Relaxed structures from a DFT study of Cr on Ga's site in GaN (P63mc)

They can include metastable forms and reference structures, such as a clean host or a free molecule. Learned potentials proposed many of the starting structures, and made any amorphous part.

A periodic cell (CrGa77N78, charge -1, net moment 4 μB), relaxed in HSE06:
156
Lattice="11.1438 -2.7574 5.1846 -1.592 -8.2721 10.3692 6.3679 -5.5148 -10.3692" pbc="T T T"
N 7.962 -6.44 -8.414
Ga 6.366 -7.347 -7.783
N 6.365 -7.351 -5.826
N 9.542 -7.355 -5.824
N 12.703 -7.353 -5.822
N 4.768 -4.601 -5.814
Ga 6.372 -9.188 -5.187
Ga 4.774 -6.435 -5.183
Ga 7.955 -6.433 -5.185
Ga 11.131 -6.434 -5.185
N 6.378 -9.186 -3.242
N 9.554 -9.19 -3.231
N 12.735 -9.192 -3.232
N 15.914 -9.197 -3.229
N 4.776 -6.438 -3.228
N 7.96 -6.433 -3.23
N 11.139 -6.433 -3.23
N 3.184 -3.68 -3.229
N 6.367 -3.678 -3.235
Ga 4.778 -10.088 -2.58
Ga 7.96 -10.111 -2.592
Ga 11.145 -10.11 -2.593
Ga 14.328 -10.11 -2.595
Ga 6.37 -7.354 -2.586
Ga 9.55 -7.353 -2.591
Ga 12.735 -7.352 -2.595
Ga 15.924 -7.35 -2.597
Ga 4.777 -4.599 -2.593
Ga 7.959 -4.594 -2.596
N 6.49 -12.935 -0.672
N 4.778 -9.972 -0.672
N 7.969 -10.107 -0.64
N 11.149 -10.108 -0.638
N 14.327 -10.11 -0.64
N 9.557 -7.35 -0.637
N 12.735 -7.352 -0.638
N 3.167 -7.327 -0.635
N 6.388 -7.329 -0.636
N 4.783 -4.601 -0.639
N 7.967 -4.587 -0.642
N 11.146 -4.596 -0.643
N 3.2 -1.865 -0.637
Ga 7.968 -11.957 -0.006
Cr 4.775 -11.95 0.002
Ga 11.157 -11.948 0.002
Ga 14.331 -11.948 -0.001
Ga 3.189 -9.184 -0.006
Ga 6.367 -9.184 -0.005
Ga 9.552 -9.192 -0.001
Ga 12.738 -9.19 0
Ga 4.779 -6.441 -0.005
Ga 7.967 -6.423 0.001
Ga 11.146 -6.432 0
Ga 14.328 -6.434 0
Ga 3.19 -3.687 -0.001
Ga 6.371 -3.676 -0.001
Ga 1.602 -0.92 -0.006
N 14.321 -11.943 1.944
N 9.552 -3.685 1.943
N 9.55 -14.706 1.952
N 4.773 -11.95 2.02
N 7.966 -11.949 1.956
N 11.146 -11.947 1.956
N 3.181 -9.186 1.955
N 6.37 -9.188 1.956
N 9.552 -9.191 1.955
N 12.734 -9.189 1.954
N 1.588 -6.432 1.957
N 4.777 -6.435 1.953
N 7.962 -6.433 1.955
N 11.143 -6.435 1.954
N 3.186 -3.681 1.955
N 6.369 -3.677 1.954
Ga 6.361 -12.865 2.586
Ga 9.552 -12.867 2.59
Ga 12.739 -12.869 2.594
Ga 4.775 -10.119 2.586
Ga 7.956 -10.113 2.587
Ga 11.143 -10.11 2.593
Ga 14.325 -10.111 2.599
Ga 3.184 -7.354 2.589
Ga 6.369 -7.356 2.591
Ga 9.551 -7.353 2.592
Ga 12.735 -7.352 2.594
Ga 1.592 -4.593 2.59
Ga 4.778 -4.598 2.592
Ga 7.962 -4.596 2.598
Ga 11.144 -4.593 2.593
Ga 3.182 -1.838 2.589
Ga 6.366 -1.836 2.596
N 14.208 -15.692 4.514
N 9.55 -12.866 4.548
N 12.73 -12.864 4.546
N 1.593 -10.111 4.544
N 7.958 -10.111 4.547
N 11.139 -10.109 4.548
N 3.183 -7.352 4.544
N 6.363 -7.361 4.547
N 9.551 -7.357 4.547
N 12.731 -7.348 4.548
N 1.593 -4.594 4.542
N 4.773 -4.598 4.546
N 7.944 -4.623 4.549
N 11.142 -4.6 4.544
N 6.373 -12.871 4.554
N 4.773 -10.105 4.555
Ga 12.728 -14.714 5.179
Ga 4.773 -11.95 5.172
Ga 7.958 -11.949 5.184
Ga 11.145 -11.95 5.183
Ga 3.183 -9.19 5.185
Ga 6.364 -9.196 5.185
Ga 9.548 -9.193 5.184
Ga 12.728 -9.184 5.186
Ga 1.594 -6.432 5.182
Ga 4.775 -6.436 5.183
Ga 7.954 -6.444 5.185
Ga 11.14 -6.428 5.184
Ga 3.184 -3.677 5.183
Ga 6.369 -3.676 5.179
Ga 9.541 -3.676 5.179
N 12.727 -14.707 7.141
N 7.961 -11.946 7.14
N 11.143 -11.947 7.139
N 3.182 -9.19 7.14
N 6.368 -9.193 7.141
N 9.551 -9.191 7.139
N 1.602 -6.429 7.127
N 4.779 -6.434 7.136
N 7.96 -6.439 7.141
N 11.142 -6.434 7.139
Ga 9.552 -12.867 7.774
Ga 12.74 -12.87 7.771
Ga 1.591 -10.112 7.783
Ga 4.773 -10.112 7.774
Ga 7.961 -10.109 7.781
Ga 11.142 -10.11 7.78
Ga 0.021 -7.364 7.788
Ga 3.185 -7.351 7.782
Ga 6.368 -7.354 7.776
Ga 9.553 -7.354 7.78
N 4.78 -10.112 9.728
N 7.966 -10.106 9.734
N 11.143 -10.109 9.734
N 3.218 -7.352 9.732
N 6.378 -7.352 9.727
N 9.556 -7.355 9.734
Ga 11.146 -11.951 10.366
Ga 7.964 -11.946 10.367
Ga 3.184 -9.191 10.364
Ga 6.368 -9.19 10.366
Ga 9.554 -9.19 10.391
N 11.145 -11.959 12.312
N 6.359 -9.187 12.312
N 9.553 -9.191 12.349
Ga 7.941 -10.12 12.974

A periodic cell (CrGa77N78, net moment 3 μB), relaxed in HSE06:
156
Lattice="11.1438 -2.7574 5.1846 -1.592 -8.2721 10.3692 6.3679 -5.5148 -10.3692" pbc="T T T"
N 7.962 -6.435 -8.417
Ga 6.369 -7.351 -7.779
N 9.552 -7.353 -5.822
N 12.738 -7.354 -5.82
N 6.367 -7.35 -5.825
N 4.776 -4.595 -5.826
Ga 6.366 -9.187 -5.187
Ga 9.552 -9.19 -5.183
Ga 4.773 -6.433 -5.187
Ga 7.96 -6.431 -5.19
Ga 11.144 -6.433 -5.189
N 6.36 -9.184 -3.235
N 9.551 -9.188 -3.228
N 12.733 -9.193 -3.228
N 15.919 -9.191 -3.231
N 4.771 -6.432 -3.234
N 7.959 -6.433 -3.234
N 11.144 -6.432 -3.233
N 3.182 -3.679 -3.233
N 6.369 -3.681 -3.236
Ga 4.774 -10.106 -2.592
Ga 7.952 -10.089 -2.589
Ga 11.14 -10.112 -2.59
Ga 14.327 -10.11 -2.593
Ga 12.735 -7.353 -2.594
Ga 15.921 -7.352 -2.595
Ga 6.363 -7.345 -2.593
Ga 9.552 -7.348 -2.594
Ga 4.775 -4.595 -2.594
Ga 7.961 -4.596 -2.595
N 6.375 -12.867 -0.635
N 4.768 -10.101 -0.639
N 11.132 -10.117 -0.635
N 14.325 -10.111 -0.639
N 7.924 -10.038 -0.636
N 3.178 -7.35 -0.638
N 12.734 -7.355 -0.639
N 6.354 -7.326 -0.639
N 9.556 -7.342 -0.64
N 4.772 -4.591 -0.639
N 7.967 -4.598 -0.64
N 11.147 -4.592 -0.639
N 3.185 -1.848 -0.639
Ga 11.15 -11.962 0.002
Ga 4.781 -11.939 -0.002
Cr 7.983 -11.932 -0.046
Ga 14.33 -11.949 -0.001
Ga 6.344 -9.159 0.005
Ga 9.546 -9.175 0.002
Ga 12.73 -9.195 -0.002
Ga 4.765 -6.424 0.002
Ga 7.958 -6.433 -0.001
Ga 11.146 -6.429 0
Ga 14.327 -6.436 -0.002
Ga 3.18 -3.681 0.001
Ga 6.373 -3.689 0.001
Ga 9.554 -3.677 0
Ga 1.601 -0.92 -0.001
N 7.97 -11.943 1.917
N 9.556 -14.719 1.958
N 11.146 -11.951 1.954
N 4.776 -11.946 1.951
N 14.325 -11.948 1.953
N 3.18 -9.19 1.955
N 6.359 -9.181 1.958
N 9.552 -9.186 1.954
N 12.732 -9.192 1.953
N 1.589 -6.434 1.955
N 4.77 -6.432 1.957
N 7.959 -6.434 1.955
N 11.144 -6.432 1.954
N 3.182 -3.679 1.956
N 6.369 -3.682 1.956
N 9.553 -3.676 1.955
Ga 6.375 -12.864 2.574
Ga 9.552 -12.875 2.578
Ga 12.736 -12.87 2.592
Ga 4.773 -10.108 2.592
Ga 7.955 -10.105 2.578
Ga 11.141 -10.112 2.59
Ga 14.324 -10.109 2.591
Ga 3.181 -7.352 2.596
Ga 12.734 -7.354 2.591
Ga 6.365 -7.346 2.596
Ga 9.552 -7.35 2.593
Ga 1.591 -4.597 2.595
Ga 4.774 -4.595 2.595
Ga 7.962 -4.596 2.594
Ga 11.145 -4.595 2.594
Ga 3.184 -1.841 2.593
Ga 6.372 -1.844 2.595
N 14.333 -15.622 4.547
N 6.371 -12.865 4.533
N 9.549 -12.868 4.537
N 12.732 -12.868 4.547
N 1.591 -10.112 4.545
N 4.776 -10.11 4.545
N 7.959 -10.111 4.537
N 11.141 -10.111 4.545
N 6.368 -7.35 4.55
N 9.552 -7.351 4.547
N 12.732 -7.355 4.546
N 7.962 -4.594 4.548
N 11.147 -4.594 4.548
N 3.183 -7.353 4.552
N 1.592 -4.595 4.551
N 4.776 -4.595 4.55
Ga 12.738 -14.706 5.185
Ga 4.778 -11.95 5.178
Ga 7.96 -11.948 5.178
Ga 11.14 -11.949 5.181
Ga 14.32 -11.945 5.185
Ga 3.184 -9.195 5.183
Ga 6.368 -9.192 5.181
Ga 9.549 -9.192 5.181
Ga 12.73 -9.192 5.185
Ga 1.595 -6.431 5.195
Ga 4.775 -6.434 5.188
Ga 7.96 -6.432 5.186
Ga 11.144 -6.433 5.185
Ga 6.369 -3.677 5.187
Ga 9.555 -3.674 5.184
N 12.735 -14.707 7.139
N 7.96 -11.949 7.134
N 11.142 -11.948 7.137
N 3.185 -9.201 7.135
N 6.369 -9.193 7.136
N 9.551 -9.192 7.137
N 4.776 -6.437 7.143
N 7.96 -6.434 7.139
N 11.144 -6.433 7.14
N 1.599 -6.429 7.16
Ga 9.552 -12.867 7.775
Ga 12.733 -12.868 7.775
Ga 1.593 -10.115 7.777
Ga 4.779 -10.118 7.776
Ga 7.961 -10.111 7.775
Ga 11.143 -10.11 7.778
Ga -0.001 -7.353 7.774
Ga 3.194 -7.37 7.78
Ga 6.37 -7.356 7.776
Ga 9.552 -7.353 7.775
N 4.791 -10.133 9.729
N 7.965 -10.111 9.73
N 11.148 -10.108 9.736
N 3.214 -7.418 9.737
N 6.375 -7.358 9.73
N 9.553 -7.352 9.73
Ga 11.146 -11.948 10.369
Ga 3.196 -9.228 10.374
Ga 6.37 -9.198 10.368
Ga 9.554 -9.19 10.369
N 11.146 -11.948 12.324
N 6.369 -9.194 12.323
N 9.554 -9.189 12.325
Ga 7.962 -10.11 12.962

A periodic cell (CrGa77N78, charge +1, net moment 2 μB), relaxed in HSE06:
156
Lattice="11.1438 -2.7574 5.1846 -1.592 -8.2721 10.3692 6.3679 -5.5148 -10.3692" pbc="T T T"
N 7.96 -6.437 -8.415
Ga 6.369 -7.36 -7.771
N 6.37 -7.354 -5.821
N 9.556 -7.351 -5.823
N 12.75 -7.352 -5.822
N 4.783 -4.592 -5.839
Ga 6.368 -9.193 -5.186
Ga 4.778 -6.434 -5.188
Ga 7.961 -6.434 -5.187
Ga 11.146 -6.433 -5.183
N 6.364 -9.194 -3.223
N 9.551 -9.191 -3.231
N 12.736 -9.191 -3.229
N 15.921 -9.194 -3.23
N 4.776 -6.432 -3.234
N 7.958 -6.433 -3.234
N 11.144 -6.434 -3.231
N 3.185 -3.676 -3.234
N 6.367 -3.677 -3.234
Ga 4.775 -10.115 -2.618
Ga 7.964 -10.108 -2.595
Ga 11.143 -10.11 -2.593
Ga 14.322 -10.114 -2.589
Ga 9.551 -7.352 -2.594
Ga 12.73 -7.355 -2.589
Ga 15.903 -7.363 -2.6
Ga 6.367 -7.35 -2.597
Ga 4.776 -4.594 -2.593
Ga 7.959 -4.596 -2.593
N 6.31 -12.835 -0.615
N 4.775 -10.178 -0.615
N 7.962 -10.109 -0.639
N 11.144 -10.111 -0.638
N 14.329 -10.11 -0.636
N 3.191 -7.365 -0.639
N 6.362 -7.364 -0.64
N 9.551 -7.352 -0.64
N 12.737 -7.353 -0.638
N 4.775 -4.596 -0.639
N 7.957 -4.598 -0.637
N 11.143 -4.595 -0.636
N 3.178 -1.828 -0.64
Cr 4.776 -11.949 -0.019
Ga 7.973 -11.931 0.01
Ga 11.141 -11.948 -0.002
Ga 14.325 -11.949 -0.002
Ga 6.39 -9.187 0.01
Ga 9.559 -9.186 0
Ga 12.736 -9.192 0
Ga 4.776 -6.433 0.002
Ga 7.96 -6.436 -0.001
Ga 11.144 -6.434 -0.001
Ga 14.328 -6.434 -0.003
Ga 3.183 -3.677 0
Ga 6.366 -3.677 0
Ga 9.549 -3.679 -0.003
Ga 1.585 -0.941 0.01
N 4.776 -11.949 1.864
N 9.553 -14.706 1.955
N 14.33 -11.952 1.961
N 7.961 -11.947 1.953
N 11.143 -11.949 1.953
N 3.181 -9.191 1.954
N 6.37 -9.19 1.953
N 9.552 -9.191 1.953
N 12.737 -9.193 1.955
N 1.592 -6.435 1.953
N 4.776 -6.434 1.954
N 7.96 -6.433 1.954
N 11.144 -6.434 1.954
N 3.183 -3.677 1.954
N 6.368 -3.677 1.954
N 9.553 -3.673 1.961
Ga 6.384 -12.877 2.584
Ga 9.556 -12.87 2.594
Ga 12.732 -12.865 2.589
Ga 4.776 -10.091 2.584
Ga 7.966 -10.107 2.598
Ga 11.144 -10.109 2.592
Ga 14.329 -10.108 2.588
Ga 9.553 -7.353 2.592
Ga 12.737 -7.354 2.59
Ga 3.183 -7.346 2.595
Ga 6.369 -7.346 2.594
Ga 1.592 -4.597 2.593
Ga 4.776 -4.595 2.593
Ga 7.958 -4.595 2.59
Ga 11.144 -4.601 2.59
Ga 3.189 -1.843 2.595
Ga 6.368 -1.841 2.591
N 6.362 -12.864 4.529
N 9.551 -12.868 4.546
N 12.733 -12.866 4.545
N 1.591 -10.11 4.549
N 4.777 -10.116 4.53
N 7.961 -10.11 4.547
N 11.145 -10.109 4.546
N 3.185 -7.353 4.548
N 9.552 -7.352 4.546
N 12.739 -7.355 4.545
N 6.37 -7.35 4.546
N 1.593 -4.596 4.55
N 4.78 -4.593 4.547
N 7.968 -4.584 4.547
N 11.145 -4.599 4.546
N 14.385 -15.592 4.569
Ga 12.722 -14.688 5.196
Ga 4.776 -11.948 5.186
Ga 7.958 -11.948 5.182
Ga 11.136 -11.943 5.186
Ga 14.305 -11.945 5.195
Ga 3.185 -9.192 5.181
Ga 6.369 -9.19 5.182
Ga 9.552 -9.19 5.186
Ga 12.737 -9.193 5.184
Ga 1.593 -6.434 5.183
Ga 4.777 -6.432 5.186
Ga 7.962 -6.433 5.185
Ga 11.146 -6.444 5.185
Ga 3.186 -3.676 5.185
Ga 6.369 -3.676 5.188
Ga 9.56 -3.698 5.196
N 12.734 -14.704 7.139
N 7.957 -11.951 7.135
N 11.142 -11.949 7.139
N 3.185 -9.193 7.136
N 6.365 -9.192 7.135
N 9.55 -9.192 7.141
N 1.588 -6.435 7.146
N 4.774 -6.434 7.14
N 7.959 -6.434 7.139
N 11.144 -6.435 7.139
Ga 9.549 -12.867 7.777
Ga 12.729 -12.864 7.784
Ga 1.595 -10.111 7.772
Ga 4.776 -10.111 7.777
Ga 7.957 -10.112 7.772
Ga 11.143 -10.11 7.776
Ga -0.004 -7.351 7.751
Ga 3.185 -7.356 7.773
Ga 6.366 -7.354 7.775
Ga 9.55 -7.353 7.776
N 4.773 -10.109 9.732
N 7.956 -10.112 9.73
N 11.145 -10.111 9.732
N 3.169 -7.353 9.73
N 6.364 -7.354 9.733
N 9.551 -7.352 9.732
Ga 11.142 -11.949 10.368
Ga 3.183 -9.192 10.371
Ga 6.366 -9.192 10.367
Ga 9.55 -9.193 10.351
N 11.143 -11.946 12.331
N 6.371 -9.192 12.33
N 9.551 -9.192 12.315
Ga 7.963 -10.109 12.936

A periodic cell (CrGa77N78, charge +1, net moment 2 μB), relaxed in HSE06:
156
Lattice="11.1438 -2.7574 5.1846 -1.592 -8.2721 10.3692 6.3679 -5.5148 -10.3692" pbc="T T T"
N 7.961 -6.437 -8.415
Ga 6.363 -7.357 -7.774
N 6.369 -7.353 -5.822
N 9.554 -7.354 -5.821
N 12.74 -7.351 -5.823
N 4.777 -4.596 -5.823
Ga 6.366 -9.191 -5.187
Ga 4.776 -6.434 -5.185
Ga 7.962 -6.433 -5.189
Ga 11.146 -6.434 -5.188
N 6.37 -9.194 -3.224
N 9.549 -9.194 -3.223
N 12.735 -9.191 -3.231
N 15.92 -9.191 -3.23
N 4.777 -6.436 -3.231
N 7.96 -6.432 -3.235
N 11.143 -6.433 -3.234
N 3.185 -3.677 -3.231
N 6.369 -3.676 -3.234
Ga 4.772 -10.108 -2.596
Ga 7.959 -10.115 -2.618
Ga 11.148 -10.108 -2.596
Ga 14.327 -10.11 -2.593
Ga 6.37 -7.35 -2.597
Ga 12.735 -7.352 -2.595
Ga 15.914 -7.355 -2.59
Ga 9.551 -7.35 -2.598
Ga 4.778 -4.597 -2.596
Ga 7.96 -4.594 -2.594
N 6.426 -12.834 -0.616
N 7.96 -10.178 -0.616
N 4.774 -10.108 -0.64
N 11.146 -10.109 -0.64
N 14.328 -10.111 -0.639
N 3.185 -7.352 -0.639
N 6.376 -7.365 -0.64
N 9.546 -7.364 -0.641
N 12.735 -7.352 -0.64
N 4.78 -4.598 -0.64
N 7.959 -4.596 -0.64
N 11.141 -4.598 -0.638
N 3.185 -1.841 -0.639
Ga 4.763 -11.931 0.011
Cr 7.96 -11.949 -0.02
Ga 11.157 -11.931 0.009
Ga 14.325 -11.947 -0.002
Ga 6.346 -9.187 0.01
Ga 9.574 -9.187 0.009
Ga 12.743 -9.186 -0.001
Ga 4.777 -6.436 -0.001
Ga 7.96 -6.432 0.002
Ga 11.144 -6.436 -0.001
Ga 14.328 -6.434 -0.002
Ga 3.186 -3.687 0
Ga 6.368 -3.677 -0.001
Ga 9.551 -3.677 -0.001
Ga 1.601 -0.94 0.011
N 7.96 -11.949 1.864
N 9.552 -14.709 1.953
N 4.775 -11.947 1.954
N 11.145 -11.947 1.953
N 14.327 -11.949 1.952
N 3.183 -9.192 1.954
N 6.365 -9.191 1.954
N 9.554 -9.19 1.953
N 12.736 -9.191 1.953
N 1.591 -6.435 1.955
N 4.777 -6.435 1.953
N 7.96 -6.434 1.954
N 11.144 -6.433 1.953
N 3.184 -3.678 1.954
N 6.368 -3.676 1.953
N 9.552 -3.676 1.954
Ga 6.352 -12.877 2.584
Ga 9.568 -12.877 2.583
Ga 12.741 -12.87 2.594
Ga 4.77 -10.107 2.598
Ga 7.96 -10.091 2.583
Ga 11.15 -10.106 2.598
Ga 14.329 -10.109 2.592
Ga 3.184 -7.352 2.59
Ga 12.737 -7.352 2.592
Ga 6.368 -7.346 2.595
Ga 9.553 -7.346 2.594
Ga 1.591 -4.596 2.59
Ga 4.777 -4.597 2.593
Ga 7.96 -4.595 2.592
Ga 11.142 -4.595 2.589
Ga 3.185 -1.845 2.598
Ga 6.374 -1.842 2.594
N 14.342 -15.624 4.546
N 6.375 -12.864 4.529
N 9.546 -12.864 4.529
N 12.735 -12.868 4.545
N 1.591 -10.109 4.548
N 4.776 -10.109 4.548
N 7.961 -10.116 4.529
N 11.145 -10.11 4.546
N 3.186 -7.353 4.547
N 6.37 -7.353 4.548
N 12.736 -7.352 4.546
N 9.554 -7.35 4.546
N 1.591 -4.594 4.547
N 4.777 -4.596 4.549
N 7.964 -4.593 4.546
N 11.152 -4.584 4.546
Ga 12.738 -14.705 5.185
Ga 4.777 -11.949 5.181
Ga 7.961 -11.948 5.185
Ga 11.142 -11.948 5.182
Ga 14.32 -11.943 5.186
Ga 3.182 -9.191 5.183
Ga 6.369 -9.192 5.181
Ga 9.553 -9.19 5.181
Ga 12.737 -9.19 5.186
Ga 1.59 -6.435 5.166
Ga 4.777 -6.434 5.183
Ga 7.961 -6.432 5.185
Ga 11.146 -6.433 5.185
Ga 3.185 -3.678 5.183
Ga 6.37 -3.676 5.184
Ga 9.553 -3.676 5.187
N 12.737 -14.706 7.138
N 11.141 -11.951 7.135
N 7.96 -11.949 7.135
N 3.183 -9.188 7.146
N 6.369 -9.193 7.135
N 9.549 -9.192 7.134
N 1.591 -6.435 7.13
N 4.772 -6.435 7.146
N 7.958 -6.434 7.14
N 11.143 -6.434 7.138
Ga 9.551 -12.868 7.776
Ga 12.733 -12.867 7.776
Ga 1.592 -10.115 7.774
Ga 4.779 -10.111 7.772
Ga 7.96 -10.111 7.776
Ga 11.141 -10.112 7.772
Ga 0.003 -7.351 7.751
Ga 3.18 -7.351 7.751
Ga 6.369 -7.355 7.773
Ga 9.55 -7.354 7.775
N 4.77 -10.1 9.729
N 7.957 -10.109 9.731
N 11.14 -10.112 9.73
N 6.353 -7.353 9.73
N 9.548 -7.354 9.732
N 3.126 -7.32 9.753
Ga 11.142 -11.951 10.366
Ga 3.177 -9.213 10.379
Ga 6.368 -9.192 10.371
Ga 9.55 -9.192 10.366
N 11.145 -11.945 12.33
N 6.369 -9.191 12.324
N 9.555 -9.192 12.33
Ga 7.96 -10.113 12.959

A periodic cell (CrGa77N78, net moment 3 μB), relaxed in HSE06:
156
Lattice="11.1438 -2.7574 5.1846 -1.592 -8.2721 10.3692 6.3679 -5.5148 -10.3692" pbc="T T T"
N 7.964 -6.447 -8.412
Ga 6.368 -7.356 -7.777
N 6.368 -7.354 -5.823
N 9.555 -7.355 -5.821
N 12.741 -7.351 -5.823
N 4.78 -4.594 -5.837
Ga 6.368 -9.191 -5.183
Ga 4.776 -6.432 -5.19
Ga 7.961 -6.434 -5.189
Ga 11.146 -6.435 -5.185
N 6.368 -9.189 -3.229
N 9.549 -9.194 -3.229
N 12.736 -9.191 -3.232
N 15.922 -9.193 -3.233
N 4.775 -6.434 -3.235
N 7.961 -6.433 -3.234
N 11.144 -6.435 -3.231
N 3.185 -3.682 -3.237
N 6.368 -3.678 -3.236
Ga 4.768 -10.09 -2.59
Ga 7.957 -10.113 -2.591
Ga 11.144 -10.111 -2.593
Ga 14.329 -10.109 -2.595
Ga 9.551 -7.354 -2.594
Ga 12.738 -7.353 -2.595
Ga 6.368 -7.349 -2.595
Ga 15.927 -7.35 -2.611
Ga 4.778 -4.597 -2.595
Ga 7.96 -4.595 -2.595
N 6.4 -12.934 -0.633
N 7.949 -10.118 -0.636
N 11.141 -10.111 -0.639
N 14.327 -10.108 -0.641
N 4.74 -10.04 -0.636
N 9.551 -7.356 -0.64
N 12.736 -7.353 -0.642
N 3.17 -7.327 -0.64
N 6.372 -7.344 -0.64
N 4.783 -4.599 -0.641
N 7.964 -4.593 -0.64
N 11.143 -4.598 -0.64
N 3.2 -1.862 -0.641
Ga 7.967 -11.963 0.001
Cr 4.8 -11.934 -0.046
Ga 11.147 -11.95 -0.001
Ga 14.327 -11.946 -0.003
Ga 6.363 -9.177 0.001
Ga 9.546 -9.195 -0.002
Ga 12.734 -9.191 -0.003
Ga 4.775 -6.434 -0.002
Ga 7.963 -6.43 -0.001
Ga 11.143 -6.437 -0.003
Ga 14.33 -6.436 -0.007
Ga 3.19 -3.69 0
Ga 6.371 -3.677 -0.001
Ga 1.605 -0.957 0.005
N 4.786 -11.943 1.916
N 14.321 -11.942 1.949
N 9.554 -14.709 1.954
N 7.963 -11.952 1.953
N 11.142 -11.949 1.953
N 3.176 -9.182 1.957
N 6.368 -9.187 1.954
N 9.548 -9.193 1.952
N 12.731 -9.19 1.95
N 1.587 -6.432 1.957
N 4.776 -6.434 1.954
N 7.961 -6.433 1.954
N 11.142 -6.437 1.951
N 3.185 -3.683 1.956
N 6.37 -3.677 1.954
N 9.554 -3.677 1.955
Ga 6.369 -12.875 2.578
Ga 9.553 -12.871 2.592
Ga 12.734 -12.864 2.592
Ga 4.771 -10.106 2.578
Ga 7.957 -10.112 2.589
Ga 11.141 -10.11 2.591
Ga 14.324 -10.104 2.591
Ga 6.368 -7.35 2.593
Ga 9.551 -7.355 2.591
Ga 12.735 -7.353 2.59
Ga 3.181 -7.347 2.595
Ga 1.591 -4.596 2.595
Ga 4.779 -4.597 2.593
Ga 7.962 -4.595 2.593
Ga 11.145 -4.601 2.592
Ga 3.189 -1.845 2.595
Ga 6.37 -1.838 2.592
N 14.336 -15.624 4.55
N 6.366 -12.869 4.536
N 9.549 -12.869 4.546
N 12.729 -12.859 4.545
N 1.592 -10.111 4.544
N 4.775 -10.111 4.536
N 7.957 -10.112 4.544
N 11.138 -10.108 4.546
N 3.184 -7.351 4.549
N 6.368 -7.352 4.547
N 9.549 -7.356 4.545
N 12.733 -7.349 4.545
N 1.592 -4.596 4.55
N 4.779 -4.595 4.548
N 7.964 -4.595 4.547
N 11.146 -4.606 4.545
Ga 12.741 -14.697 5.183
Ga 7.956 -11.95 5.18
Ga 4.776 -11.949 5.178
Ga 11.136 -11.946 5.184
Ga 14.304 -11.918 5.189
Ga 3.185 -9.193 5.18
Ga 6.366 -9.193 5.18
Ga 9.547 -9.193 5.184
Ga 12.725 -9.182 5.186
Ga 1.592 -6.435 5.187
Ga 4.777 -6.433 5.185
Ga 7.96 -6.434 5.184
Ga 11.14 -6.439 5.185
Ga 3.185 -3.678 5.186
Ga 6.372 -3.675 5.184
Ga 9.562 -3.678 5.183
N 12.737 -14.704 7.136
N 7.958 -11.949 7.136
N 11.14 -11.948 7.139
N 3.185 -9.194 7.136
N 6.368 -9.192 7.136
N 9.55 -9.192 7.139
N 1.593 -6.438 7.142
N 4.777 -6.435 7.139
N 7.961 -6.434 7.139
N 11.142 -6.437 7.14
Ga 9.55 -12.869 7.775
Ga 12.733 -12.866 7.776
Ga 1.596 -10.118 7.775
Ga 4.777 -10.112 7.775
Ga 7.96 -10.111 7.778
Ga 11.141 -10.11 7.78
Ga 0.011 -7.371 7.78
Ga 3.187 -7.357 7.776
Ga 6.369 -7.354 7.775
Ga 9.551 -7.355 7.779
N 4.782 -10.112 9.73
N 7.965 -10.109 9.735
N 11.143 -10.111 9.736
N 3.192 -7.359 9.73
N 6.37 -7.353 9.729
N 9.552 -7.354 9.735
Ga 11.144 -11.953 10.367
Ga 7.962 -11.949 10.368
Ga 3.187 -9.198 10.367
Ga 6.37 -9.191 10.368
Ga 9.555 -9.19 10.378
N 11.146 -11.96 12.319
N 6.37 -9.19 12.324
N 9.559 -9.187 12.344
Ga 7.959 -10.111 12.958
